Relaxed crystal structures

NaBaFe4As4 (Cmmm), relaxed in r2SCAN:
{"group": "Cmmm", "cell": {"a": 5.683, "b": 13.51, "c": 5.377}, "sites": [["Na", "2a", 0, 0, 0], ["Ba", "2c", 0.5, 0, 0.5], ["Fe", "8m", 0.25, 0.25, 0.2632], ["As", "4i", 0, 0.3527, 0], ["As", "4j", 0, 0.1384, 0.5]]}

La4Fe2As3O4 (I4/mmm), relaxed in r2SCAN:
{"group": "I4/mmm", "cell": {"a": 4.027, "c": 31.326}, "sites": [["As", "2a", 0, 0, 0], ["La", "4e", 0.5, 0.5, 0.0656], ["O", "8g", 0, 0.5, 0.1062], ["La", "4e", 0, 0, 0.1449], ["As", "4e", 0.5, 0.5, 0.2057], ["Fe", "4d", 0, 0.5, 0.25]]}

Ba2FeBe3As4 (P4/nmm), relaxed in r2SCAN:
{"group": "P4/nmm", "origin": 2, "cell": {"a": 3.906, "c": 26.499}, "sites": [["Fe", "2a", 0.75, 0.25, 0], ["As", "2c", 0.25, 0.25, 0.0543], ["Ba", "2c", 0.25, 0.25, 0.8718], ["As", "2c", 0.25, 0.25, 0.2028], ["Be", "4f", 0.75, 0.25, 0.2518], ["As", "2c", 0.25, 0.25, 0.6992], ["Ba", "2c", 0.25, 0.25, 0.376], ["As", "2c", 0.25, 0.25, 0.5491], ["Be", "2b", 0.75, 0.25, 0.5]]}

BaFeAs2 (P21/m), relaxed in r2SCAN:
{"group": "P2_1/m", "cell": {"a": 4.183, "b": 4.037, "c": 11.65, "beta": 88.04}, "sites": [["Ba", "2e", 0.2736, 0.25, 0.2274], ["Fe", "2e", 0.7496, 0.25, 0.5022], ["As", "2e", 0.2387, 0.25, 0.6172], ["As", "2e", 0.8101, 0.25, 0.0053]]}

CsTc2As2 (I4/mmm), relaxed in r2SCAN:
{"group": "I4/mmm", "cell": {"a": 3.861, "c": 16.122}, "sites": [["Cs", "2a", 0, 0, 0], ["Tc", "4d", 0, 0.5, 0.25], ["As", "4e", 0, 0, 0.3499]]}

Cs2Tc3FeAs4 (P4/nmm), relaxed in r2SCAN:
{"group": "P4/nmm", "origin": 2, "cell": {"a": 3.883, "c": 31.776}, "sites": [["Fe", "2a", 0.75, 0.25, 0], ["As", "2c", 0.25, 0.25, 0.0444], ["Cs", "2c", 0.25, 0.25, 0.8767], ["As", "2c", 0.25, 0.25, 0.1981], ["Tc", "4f", 0.75, 0.25, 0.2482], ["As", "2c", 0.25, 0.25, 0.7019], ["Cs", "2c", 0.25, 0.25, 0.3741], ["As", "2c", 0.25, 0.25, 0.55], ["Tc", "2b", 0.75, 0.25, 0.5]]}

Cs7Fe4As4Cl5 (P4/mmm), relaxed in r2SCAN:
{"group": "P4/mmm", "cell": {"a": 4.068, "c": 35.88}, "sites": [["Cs", "1a", 0, 0, 0], ["As", "2h", 0.5, 0.5, 0.0675], ["Fe", "4i", 0, 0.5, 0.1043], ["As", "2g", 0, 0, 0.1412], ["Cs", "2h", 0.5, 0.5, 0.2091], ["Cl", "2g", 0, 0, 0.2671], ["Cs", "2h", 0.5, 0.5, 0.3253], ["Cl", "2g", 0, 0, 0.3835], ["Cs", "2h", 0.5, 0.5, 0.4418], ["Cl", "1b", 0, 0, 0.5]]}

Cs7Fe4As4Br5 (P4/mmm), relaxed in r2SCAN:
{"group": "P4/mmm", "cell": {"a": 4.146, "c": 36.93}, "sites": [["Cs", "1a", 0, 0, 0], ["As", "2h", 0.5, 0.5, 0.0651], ["Fe", "4i", 0, 0.5, 0.0999], ["As", "2g", 0, 0, 0.1347], ["Cs", "2h", 0.5, 0.5, 0.2001], ["Br", "2g", 0, 0, 0.2599], ["Cs", "2h", 0.5, 0.5, 0.3199], ["Br", "2g", 0, 0, 0.38], ["Cs", "2h", 0.5, 0.5, 0.44], ["Br", "1b", 0, 0, 0.5]]}

Cs7Fe4As4I5 (P4/mmm), relaxed in r2SCAN:
{"group": "P4/mmm", "cell": {"a": 4.263, "c": 38.681}, "sites": [["Cs", "1a", 0, 0, 0], ["As", "2h", 0.5, 0.5, 0.0615], ["Fe", "4i", 0, 0.5, 0.0933], ["As", "2g", 0, 0, 0.1251], ["Cs", "2h", 0.5, 0.5, 0.1868], ["I", "2g", 0, 0, 0.2495], ["Cs", "2h", 0.5, 0.5, 0.3121], ["I", "2g", 0, 0, 0.3747], ["Cs", "2h", 0.5, 0.5, 0.4374], ["I", "1b", 0, 0, 0.5]]}
